Relaxed crystal structures

AgGeSbTe3 (P3m1), relaxed in r2SCAN+rVV10:
{"group": "P3m1", "cell": {"a": 4.26, "c": 10.465}, "sites": [["Ag", "1a", 0, 0, 0], ["Te", "1b", "1/3", "2/3", 0.165], ["Ge", "1c", "2/3", "1/3", 0.3125], ["Te", "1a", 0, 0, 0.4896], ["Sb", "1b", "1/3", "2/3", 0.664], ["Te", "1c", "2/3", "1/3", 0.8419]]}

LiGeAsTe3 (P3m1), relaxed in r2SCAN+rVV10:
{"group": "P3m1", "cell": {"a": 4.136, "c": 10.42}, "sites": [["Li", "1a", 0, 0, 0], ["Te", "1b", "1/3", "2/3", 0.178], ["Ge", "1c", "2/3", "1/3", 0.3271], ["Te", "1a", 0, 0, 0.5173], ["As", "1b", "1/3", "2/3", 0.6724], ["Te", "1c", "2/3", "1/3", 0.8348]]}

NaGeAsTe3 (P3m1), relaxed in r2SCAN+rVV10:
{"group": "P3m1", "cell": {"a": 4.177, "c": 10.983}, "sites": [["Na", "1a", 0, 0, 0], ["Te", "1b", "1/3", "2/3", 0.1937], ["Ge", "1c", "2/3", "1/3", 0.333], ["Te", "1a", 0, 0, 0.5124], ["As", "1b", "1/3", "2/3", 0.6592], ["Te", "1c", "2/3", "1/3", 0.8094]]}

LiGeSbTe3 (Cm), relaxed in r2SCAN+rVV10:
{"group": "Cm", "cell": {"a": 14.146, "b": 4.264, "c": 6.06, "beta": 114.05}, "sites": [["Li", "2a", 0, 0, 0], ["Ge", "2a", 0.3308, 0, 0.3082], ["Sb", "2a", 0.6683, 0, 0.6574], ["Te", "2a", 0.0045, 0, 0.5157], ["Te", "2a", 0.3429, 0, 0.8666], ["Te", "2a", 0.6772, 0, 0.189]]}

MgSnGeTe3 (P3m1), relaxed in r2SCAN+rVV10:
{"group": "P3m1", "cell": {"a": 4.308, "c": 10.521}, "sites": [["Mg", "1a", 0, 0, 0], ["Te", "1b", "1/3", "2/3", 0.1564], ["Ge", "1c", "2/3", "1/3", 0.321], ["Te", "1a", 0, 0, 0.4759], ["Sn", "1b", "1/3", "2/3", 0.6575], ["Te", "1c", "2/3", "1/3", 0.8423]]}

NaGeSbTe3 (P3m1), relaxed in r2SCAN+rVV10:
{"group": "P3m1", "cell": {"a": 4.298, "c": 11.109}, "sites": [["Na", "1a", 0, 0, 0], ["Te", "1b", "1/3", "2/3", 0.1855], ["Ge", "1c", "2/3", "1/3", 0.3187], ["Te", "1a", 0, 0, 0.493], ["Sb", "1b", "1/3", "2/3", 0.6544], ["Te", "1c", "2/3", "1/3", 0.8178]]}

LiGeSbTe3 (R3m), relaxed in r2SCAN+rVV10:
{"group": "R3m", "cell": {"a": 4.293, "c": 33.103}, "sites": [["Li", "3a", 0, 0, 0], ["Te", "3a", 0, 0, 0.3717], ["Ge", "3a", 0, 0, 0.7542], ["Te", "3a", 0, 0, 0.1409], ["Sb", "3a", 0, 0, 0.5315], ["Te", "3a", 0, 0, 0.9164]]}

LiGeSbTe3 (Cc), relaxed in r2SCAN+rVV10:
{"group": "Cc", "cell": {"a": 7.315, "b": 12.823, "c": 7.574, "beta": 107.59}, "sites": [["Li", "4a", 0, 0.746, 0.25], ["Ge", "4a", -0.0013, 0.0833, 0.2391], ["Sb", "4a", 0.002, 0.4193, 0.2383], ["Te", "4a", 0.2768, 0.253, 0.5328], ["Te", "4a", 0.2816, 0.5819, 0.5352], ["Te", "4a", 0.2625, 0.9146, 0.5377]]}

LiGeSbTe3 (P31), relaxed in r2SCAN+rVV10:
{"group": "P3_1", "cell": {"a": 7.343, "c": 10.946}, "sites": [["Li", "3a", 0.1221, 0.2452, 0.985], ["Ge", "3a", 0.4494, 0.899, 0.9802], ["Sb", "3a", 0.7796, 0.5589, 0.9773], ["Te", "3a", 0.4219, 0.5471, 0.1734], ["Te", "3a", 0.7827, 0.2201, 0.1802], ["Te", "3a", 0.0986, 0.8789, 0.1832]]}
